Relaxed structures: P63/mmc Nb2GaC(0001) on Fm-3m TaN(100)

8 cells of Nb2GaC(0001) on 7 of TaN(100), with [11-20] along [011]; the film is strained by +0.3% and −0.7% in the plane and +0.3% along its normal. The learned potential PET-MAD placed the film on the substrate, for up to three pairs of terminations. DFT then relaxed up to 6 Å on each side of the interface, with the rest of the substrate held and the rest of the film rigid, and the same atoms of each slab alone.

The interface (16 C, 16 Ga, 42 N, 32 Nb and 42 Ta atoms), relaxed in r2SCAN+rVV10:
148
Lattice="3.1032 0 0 0 21.7221 0 0 0 38.4" pbc="T T F"
N 2.826 3.003 6.623
N 2.826 6.106 6.623
N 2.826 9.209 6.623
N 2.826 12.312 6.623
N 2.826 15.415 6.623
N 2.826 18.518 6.623
N 2.826 21.622 6.623
Ta 1.272 1.448 6.984
Ta 1.272 4.551 6.984
Ta 1.272 7.654 6.984
Ta 1.272 10.757 6.984
Ta 1.272 13.86 6.984
Ta 1.272 16.963 6.984
Ta 1.272 20.067 6.984
Ta 2.865 3.025 8.909
Ta 2.865 6.128 8.909
Ta 2.865 9.231 8.909
Ta 2.865 12.334 8.909
Ta 2.865 15.437 8.909
Ta 2.865 18.54 8.909
Ta 2.865 21.644 8.909
N 1.314 1.476 9.16
N 1.314 4.58 9.16
N 1.314 7.683 9.16
N 1.314 10.786 9.16
N 1.314 13.889 9.16
N 1.314 16.992 9.16
N 1.314 20.095 9.16
N 2.802 3.011 11.164
N 2.802 6.114 11.164
N 2.802 9.217 11.164
N 2.802 12.32 11.164
N 2.802 15.423 11.164
N 2.802 18.526 11.164
N 2.802 21.629 11.164
Ta 1.259 1.462 11.375
Ta 1.259 4.565 11.375
Ta 1.259 7.668 11.375
Ta 1.259 10.771 11.375
Ta 1.259 13.874 11.375
Ta 1.259 16.978 11.375
Ta 1.259 20.081 11.375
Ta 0.019 15.44 13.348
Ta 3.065 2.931 13.356
Ta 3.031 6.057 13.386
Ta 3.03 9.346 13.366
Ta 3.065 12.38 13.388
Ta 0.014 18.455 13.361
Ta 3.096 21.515 13.357
N 1.522 1.365 13.641
N 1.496 4.507 13.616
N 1.468 7.694 13.562
N 1.497 10.866 13.71
N 1.535 13.893 13.662
N 1.555 16.956 13.699
N 1.539 19.991 13.665
N 3.033 9.277 15.549
N 3.052 15.453 15.464
N 3.029 2.964 15.553
N 3.048 21.6 15.618
N 3.033 6.109 15.666
N 3.057 18.452 15.673
Ta 1.473 1.447 15.848
Ta 1.478 7.829 15.785
N 3.049 12.319 15.758
Ta 1.503 20.042 15.836
Ta 1.466 4.481 15.876
Ta 1.494 14.015 15.876
Ta 1.476 10.719 16.042
Ta 1.49 16.891 15.953
N 1.49 7.398 17.707
Ta 3.059 2.699 17.812
Ta 3.048 5.857 17.946
Ta 3.083 18.655 17.935
Ta 3.079 21.469 17.91
Ta 3.055 12.789 17.953
N 1.504 11.268 18.11
Ta 3.073 15.68 18.092
N 1.522 1.235 18.169
N 1.528 17.154 18.26
Ta 1.504 9.258 18.544
N 1.518 20.068 18.84
N 1.503 13.982 19.095
N 1.502 5.204 19.264
Nb 1.512 1.351 20.358
Nb 3.064 4.06 20.448
Nb 1.505 11.928 20.392
Nb 1.514 17.423 20.479
Nb 3.065 20.177 20.537
Nb 3.064 14.629 20.625
Nb 1.508 6.671 20.728
Nb 3.061 9.296 20.817
C 3.064 2.154 21.682
C 1.513 21.189 21.675
C 3.06 12.855 21.781
C 1.512 15.674 21.762
C 3.065 18.334 21.761
C 1.511 4.826 21.891
C 3.061 7.519 21.988
C 1.51 10.257 21.957
Nb 3.063 0.325 22.93
Nb 1.512 2.982 22.985
Nb 1.51 13.851 23.021
Nb 3.063 16.562 22.995
Nb 1.514 19.298 22.95
Nb 3.062 5.694 23.099
Nb 3.062 11.207 23.083
Nb 1.51 8.454 23.166
Ga 1.511 1.205 25.208
Ga 3.062 3.92 25.208
Ga 1.511 6.636 25.208
Ga 3.062 9.351 25.208
Ga 1.511 12.066 25.208
Ga 3.062 14.782 25.208
Ga 1.511 17.497 25.208
Ga 3.062 20.212 25.208
Nb 3.063 0.293 27.374
Nb 1.511 3.009 27.374
Nb 3.063 5.724 27.374
Nb 1.511 8.439 27.374
Nb 3.063 11.155 27.374
Nb 1.511 13.87 27.374
Nb 3.063 16.585 27.374
Nb 1.511 19.3 27.374
C 3.062 2.101 28.603
C 1.51 4.816 28.603
C 3.062 7.531 28.603
C 1.51 10.247 28.603
C 3.062 12.962 28.603
C 1.51 15.677 28.603
C 3.062 18.392 28.603
C 1.51 21.108 28.603
Nb 1.512 1.195 29.83
Nb 3.064 3.91 29.83
Nb 1.512 6.625 29.83
Nb 3.064 9.34 29.83
Nb 1.512 12.056 29.83
Nb 3.064 14.771 29.83
Nb 1.512 17.486 29.83
Nb 3.064 20.201 29.83
Ga 3.066 0.288 31.934
Ga 1.514 3.003 31.934
Ga 3.066 5.719 31.934
Ga 1.514 8.434 31.934
Ga 3.066 11.149 31.934
Ga 1.514 13.864 31.934
Ga 3.066 16.58 31.934
Ga 1.514 19.295 31.934

The strained slab of P63/mmc Nb2GaC(0001) alone (16 C, 16 Ga and 32 Nb atoms), relaxed in r2SCAN+rVV10:
64
Lattice="3.1032 0 0 0 21.7221 0 0 0 25.6" pbc="T T F"
Nb 1.342 1.159 7.138
Nb 2.894 3.875 7.138
Nb 1.342 6.59 7.138
Nb 2.894 9.305 7.138
Nb 1.342 12.021 7.138
Nb 2.894 14.736 7.138
Nb 1.342 17.451 7.138
Nb 2.894 20.166 7.138
C 2.893 2.064 8.28
C 1.342 4.779 8.28
C 2.893 7.494 8.28
C 1.342 10.21 8.28
C 2.893 12.925 8.28
C 1.342 15.64 8.28
C 2.893 18.355 8.28
C 1.342 21.071 8.28
Nb 2.893 0.254 9.527
Nb 1.342 2.969 9.527
Nb 2.893 5.685 9.527
Nb 1.342 8.4 9.527
Nb 2.893 11.115 9.527
Nb 1.342 13.83 9.527
Nb 2.893 16.546 9.527
Nb 1.342 19.261 9.527
Ga 1.342 1.169 11.711
Ga 2.893 3.885 11.711
Ga 1.342 6.6 11.711
Ga 2.893 9.315 11.711
Ga 1.342 12.031 11.711
Ga 2.893 14.746 11.711
Ga 1.342 17.461 11.711
Ga 2.893 20.176 11.711
Nb 2.894 0.258 13.878
Nb 1.343 2.973 13.878
Nb 2.894 5.688 13.878
Nb 1.343 8.403 13.878
Nb 2.894 11.119 13.878
Nb 1.343 13.834 13.878
Nb 2.894 16.549 13.878
Nb 1.343 19.265 13.878
C 2.893 2.065 15.107
C 1.341 4.78 15.107
C 2.893 7.496 15.107
C 1.341 10.211 15.107
C 2.893 12.926 15.107
C 1.341 15.641 15.107
C 2.893 18.357 15.107
C 1.341 21.072 15.107
Nb 1.343 1.159 16.333
Nb 2.895 3.874 16.333
Nb 1.343 6.589 16.333
Nb 2.895 9.305 16.333
Nb 1.343 12.02 16.333
Nb 2.895 14.735 16.333
Nb 1.343 17.451 16.333
Nb 2.895 20.166 16.333
Ga 2.897 0.252 18.438
Ga 1.345 2.968 18.438
Ga 2.897 5.683 18.438
Ga 1.345 8.398 18.438
Ga 2.897 11.113 18.438
Ga 1.345 13.829 18.438
Ga 2.897 16.544 18.438
Ga 1.345 19.259 18.438
